Relaxed structures: Fm-3m Al(111) on I4/mmm KAgO(101)

8 cells of Al(111) on 1 of KAgO(101), with [21-3] along [1-1-1]; the film is strained by +0.3% and −0.7% in the plane and +0.3% along its normal. The learned potential PET-MAD placed the film on the substrate, for up to three pairs of terminations. DFT then relaxed up to 6 Å on each side of the interface, with the rest of the substrate held and the rest of the film rigid, and the same atoms of each slab alone.

The interface (Ag16Al48K16O16), relaxed in r2SCAN+rVV10:
96
Lattice="7.4203 0 0 0.9846 7.3546 0 0 0 46.08" pbc="T T F"
K 4.741 2.208 7.066
O 5.081 4.41 8.03
Ag 5.001 6.348 8.602
K 1.494 1.378 8.665
Ag 6.958 4.114 8.732
O 4.003 0.964 9.234
O 1.416 3.82 9.465
Ag 5.897 0.684 10.018
Ag 1.417 5.769 10.095
K 3.861 3.48 10.22
O 0.369 0.362 10.76
K 2.867 0.197 11.715
K 0.546 2.823 11.775
O 3.017 2.64 12.699
K 7.969 6.973 13.25
Ag 4.923 2.365 13.393
Ag 2.998 4.565 13.393
O 6.829 2.129 14.1
O 3.017 6.486 14.1
Ag 6.848 4.05 14.808
Ag 4.923 6.25 14.808
K 1.877 1.642 14.95
O 6.829 5.976 15.501
K 6 1.09 16.465
K 1.877 5.802 16.465
O 1.048 0.917 17.429
K 6 5.25 17.981
Ag 2.954 0.642 18.123
Ag 1.029 2.842 18.123
O 4.86 0.406 18.831
O 1.048 4.763 18.831
Ag 4.879 2.327 19.538
Ag 2.954 4.527 19.538
K 8.312 7.274 19.68
O 4.863 4.254 20.23
K 7.309 4.121 21.145
K 4.959 6.71 21.273
O 7.498 6.603 22.125
K 4.269 3.227 22.691
Ag 6.682 1.158 22.836
Ag 1.957 6.181 22.813
O 6.705 3.074 23.524
O 3.759 5.61 23.503
K 1.686 3.242 24.282
K 6.261 5.715 24.298
O 3.734 1.845 24.954
Ag 6.088 2.295 25.484
Ag 3.234 6.082 25.501
Al 3.37 1.547 26.595
Al 0.601 2.57 27.439
Al 5.916 0.7 27.533
Al 2.682 4.388 27.51
Al 2.141 7.23 27.498
Al 5.319 3.559 27.591
Al 7.462 5.349 27.609
Al 4.835 6.289 27.581
Al 2.746 0.136 29.777
Al 7.514 1.05 29.778
Al 4.83 1.939 29.768
Al 2.211 2.857 29.785
Al 6.96 3.76 29.808
Al 4.279 4.726 29.828
Al 1.669 5.628 29.798
Al 6.399 6.559 29.861
Al 4.351 0.418 32.1
Al 1.691 1.337 32.1
Al 6.452 2.256 32.1
Al 3.792 3.176 32.1
Al 1.133 4.095 32.1
Al 5.894 5.014 32.1
Al 3.234 5.934 32.1
Al 7.995 6.853 32.1
Al 5.938 0.724 34.404
Al 3.278 1.643 34.404
Al 0.618 2.563 34.404
Al 5.379 3.482 34.404
Al 2.72 4.401 34.404
Al 7.48 5.321 34.404
Al 4.821 6.24 34.404
Al 2.161 7.159 34.404
Al 2.774 0.104 36.704
Al 7.535 1.023 36.704
Al 4.875 1.942 36.704
Al 2.216 2.862 36.704
Al 6.976 3.781 36.704
Al 4.317 4.7 36.704
Al 1.657 5.62 36.704
Al 6.418 6.539 36.704
Al 4.367 0.404 39.025
Al 1.707 1.324 39.025
Al 6.468 2.243 39.025
Al 3.808 3.162 39.025
Al 1.149 4.082 39.025
Al 5.91 5.001 39.025
Al 3.25 5.92 39.025
Al 8.011 6.84 39.025

The strained slab of Fm-3m Al(111) alone (Al48), relaxed in r2SCAN+rVV10:
48
Lattice="7.4203 0 0 0.9846 7.3546 0 0 0 25.6" pbc="T T F"
Al 5.896 0.742 7.027
Al 3.237 1.662 7.027
Al 0.577 2.581 7.027
Al 5.338 3.5 7.027
Al 2.679 4.42 7.027
Al 7.439 5.339 7.027
Al 4.78 6.258 7.027
Al 2.12 7.178 7.027
Al 2.731 0.126 9.348
Al 7.492 1.046 9.348
Al 4.832 1.965 9.348
Al 2.172 2.884 9.348
Al 6.933 3.804 9.348
Al 4.274 4.723 9.348
Al 1.614 5.642 9.348
Al 6.375 6.562 9.348
Al 4.321 0.43 11.648
Al 1.662 1.349 11.648
Al 6.423 2.269 11.648
Al 3.763 3.188 11.648
Al 1.103 4.107 11.648
Al 5.864 5.027 11.648
Al 3.205 5.946 11.648
Al 7.965 6.865 11.648
Al 5.908 0.736 13.951
Al 3.249 1.656 13.951
Al 0.589 2.575 13.951
Al 5.35 3.494 13.951
Al 2.69 4.414 13.951
Al 7.451 5.333 13.951
Al 4.792 6.252 13.951
Al 2.132 7.172 13.951
Al 2.744 0.116 16.251
Al 7.505 1.035 16.251
Al 4.846 1.955 16.251
Al 2.186 2.874 16.251
Al 6.947 3.793 16.251
Al 4.287 4.713 16.251
Al 1.628 5.632 16.251
Al 6.389 6.551 16.251
Al 4.337 0.417 18.573
Al 1.678 1.336 18.573
Al 6.439 2.255 18.573
Al 3.779 3.175 18.573
Al 1.119 4.094 18.573
Al 5.88 5.013 18.573
Al 3.221 5.933 18.573
Al 7.981 6.852 18.573
